Relaxed surfaces of RhPdNb6 (P4/mmm)

Miller indices refer to the conventional cell with roughly a = 4.6 Å, c = 6.5 Å. A slab's termination, or an adsorbate's site, needn't be the most stable one. Unless it was free, the lattice is the bulk crystal's, which may come from another functional.

A (100) slab (18 Nb, 3 Pd and 3 Rh atoms), relaxed in r2SCAN with the first 8 atoms held:
24
Lattice="4.5715 0 0 0 6.4759 0 0 0 26.2089" pbc="T T F"
Rh 0 0 11.962
Nb 2.286 1.598 11.962
Nb 0 3.238 11.962
Nb 2.286 4.878 11.962
Nb 2.286 0 14.247
Nb 0 1.598 14.247
Pd 2.286 3.238 14.247
Nb 0 4.878 14.247
Nb 2.286 1.587 7.448
Nb 0 3.238 7.425
Nb 2.286 4.889 7.448
Rh 0 0 7.528
Nb 0 1.619 9.644
Nb 0 4.856 9.644
Nb 2.286 0 9.662
Pd 2.286 3.238 9.679
Rh 0 0 16.542
Nb 0 3.238 16.538
Nb 2.286 1.582 16.558
Nb 2.286 4.894 16.558
Nb 0 1.567 18.698
Nb 0 4.908 18.698
Nb 2.286 0 18.801
Pd 2.286 3.238 18.757

A (112) slab (30 Nb, 5 Pd and 5 Rh atoms), relaxed in r2SCAN:
40
Lattice="6.4651 0 0 0 9.1507 0 0 0 23.9609" pbc="T T F"
Nb 0 2.304 7.423
Nb 0 6.871 7.436
Pd 3.233 2.292 7.458
Nb 1.586 4.618 7.498
Nb 4.879 4.618 7.498
Rh 3.233 6.867 7.548
Nb 1.627 9.106 7.493
Nb 4.838 9.106 7.493
Pd 0 0.018 9.71
Nb 3.233 0.01 9.689
Nb 1.601 2.311 9.674
Nb 4.864 2.311 9.674
Rh 0 4.581 9.673
Nb 3.233 4.575 9.68
Nb 1.596 6.852 9.676
Nb 4.869 6.852 9.676
Nb 1.621 0.044 12
Nb 4.844 0.044 12
Nb 0 2.299 11.98
Rh 3.233 2.299 11.98
Nb 1.621 4.554 11.961
Nb 4.844 4.554 11.961
Nb 0 6.874 11.98
Pd 3.233 6.874 11.98
Rh 0 0.017 14.288
Nb 3.233 0.024 14.281
Nb 1.601 2.288 14.287
Nb 4.864 2.288 14.287
Pd 0 4.581 14.25
Nb 3.233 4.588 14.271
Nb 1.596 6.897 14.285
Nb 4.869 6.897 14.285
Rh 3.233 6.882 16.413
Nb 0 2.294 16.538
Pd 3.233 2.306 16.503
Nb 1.627 4.643 16.468
Nb 4.838 4.643 16.468
Nb 0 6.878 16.525
Nb 1.586 9.131 16.463
Nb 4.879 9.131 16.463

A (113) slab (72 Nb, 12 Pd and 12 Rh atoms), relaxed in r2SCAN:
96
Lattice="6.4651 0 0 0 23.3223 0 0 0 25.551" pbc="T T F"
Pd 0 22.584 7.581
Nb 3.233 22.599 7.612
Nb 1.686 1.394 7.979
Nb 4.779 1.394 7.979
Nb 1.589 13.209 7.991
Nb 4.876 13.209 7.991
Nb 0 15.248 8.309
Nb 3.233 3.609 8.383
Rh 3.233 15.244 8.412
Rh 0 3.56 8.497
Nb 1.616 17.474 8.783
Nb 4.849 17.474 8.783
Nb 1.599 5.741 8.858
Nb 4.866 5.741 8.858
Nb 0 19.673 9.094
Pd 0 8.018 9.241
Nb 3.233 8.033 9.186
Pd 3.233 19.699 9.176
Nb 1.648 10.265 9.621
Nb 4.817 10.265 9.621
Nb 1.648 21.977 9.657
Nb 4.817 21.977 9.657
Rh 0 12.462 9.963
Nb 3.233 12.528 9.994
Nb 0 0.885 10.128
Rh 3.233 0.92 10.147
Nb 1.587 14.806 10.505
Nb 4.878 14.806 10.505
Nb 1.638 3.131 10.581
Nb 4.827 3.131 10.581
Nb 0 5.397 11.045
Pd 0 17.091 10.969
Nb 3.233 17.092 10.958
Pd 3.233 5.402 11.071
Nb 1.642 7.672 11.415
Nb 4.823 7.672 11.415
Nb 1.602 19.339 11.406
Nb 4.863 19.339 11.406
Nb 0 9.874 11.828
Rh 3.233 9.864 11.849
Rh 0 21.539 11.892
Nb 3.233 21.55 11.896
Nb 1.615 12.095 12.236
Nb 4.85 12.095 12.236
Nb 1.607 0.439 12.345
Nb 4.859 0.439 12.345
Nb 0 14.359 12.73
Pd 3.233 14.362 12.733
Pd 0 2.711 12.818
Nb 3.233 2.715 12.821
Nb 1.626 16.635 13.206
Nb 4.839 16.635 13.206
Nb 1.617 4.979 13.315
Nb 4.848 4.979 13.315
Rh 0 7.209 13.702
Nb 3.233 7.2 13.723
Nb 0 18.846 13.655
Rh 3.233 18.857 13.66
Nb 1.59 9.402 14.136
Nb 4.875 9.402 14.136
Nb 1.63 21.057 14.145
Nb 4.835 21.057 14.145
Pd 0 11.672 14.48
Nb 3.233 11.676 14.506
Nb 0 23.303 14.593
Pd 3.233 23.305 14.582
Nb 1.645 2.267 15.046
Nb 4.82 2.267 15.046
Nb 1.594 13.942 14.97
Nb 4.871 13.942 14.97
Rh 0 16.154 15.404
Nb 3.233 16.188 15.423
Nb 0 4.545 15.557
Rh 3.233 4.612 15.588
Nb 1.584 6.809 15.93
Nb 4.881 6.809 15.93
Nb 1.584 18.419 15.894
Nb 4.881 18.419 15.894
Pd 3.233 9.055 16.31
Nb 0 9.041 16.365
Pd 0 20.697 16.375
Nb 3.233 20.723 16.457
Nb 1.634 11.333 16.693
Nb 4.832 11.333 16.693
Nb 1.617 22.922 16.768
Nb 4.848 22.922 16.768
Rh 0 1.83 17.139
Rh 3.233 13.514 17.054
Nb 3.233 1.826 17.242
Nb 0 13.464 17.168
Nb 1.643 3.865 17.56
Nb 4.822 3.865 17.56
Nb 1.546 15.68 17.572
Nb 4.919 15.68 17.572
Nb 0 17.797 17.939
Pd 3.233 17.812 17.97

A (101) slab (18 Nb, 3 Pd and 3 Rh atoms), relaxed in r2SCAN with the first 8 atoms held:
24
Lattice="4.5715 0 0 0 7.9269 0 0 0 25.0628" pbc="T T F"
Rh 0 2.654 11.125
Pd 2.286 6.617 11.125
Nb 2.286 3.959 12.046
Nb 0 0.031 12.071
Nb 2.286 1.336 12.992
Nb 0 5.299 12.992
Nb 0 2.641 13.913
Nb 2.286 6.639 13.938
Pd 2.286 1.309 7.577
Rh 0 5.326 7.782
Nb 2.286 6.602 8.302
Nb 0 2.658 8.394
Nb 0 0.024 9.237
Nb 2.286 3.962 9.237
Nb 2.286 1.354 10.215
Nb 0 5.271 10.257
Pd 2.286 3.973 14.824
Rh 0 0.022 14.868
Nb 0 5.294 15.845
Nb 2.286 1.345 15.852
Nb 0 2.674 16.688
Nb 2.286 6.612 16.69
Nb 0 0.011 17.376
Nb 2.286 3.998 17.455
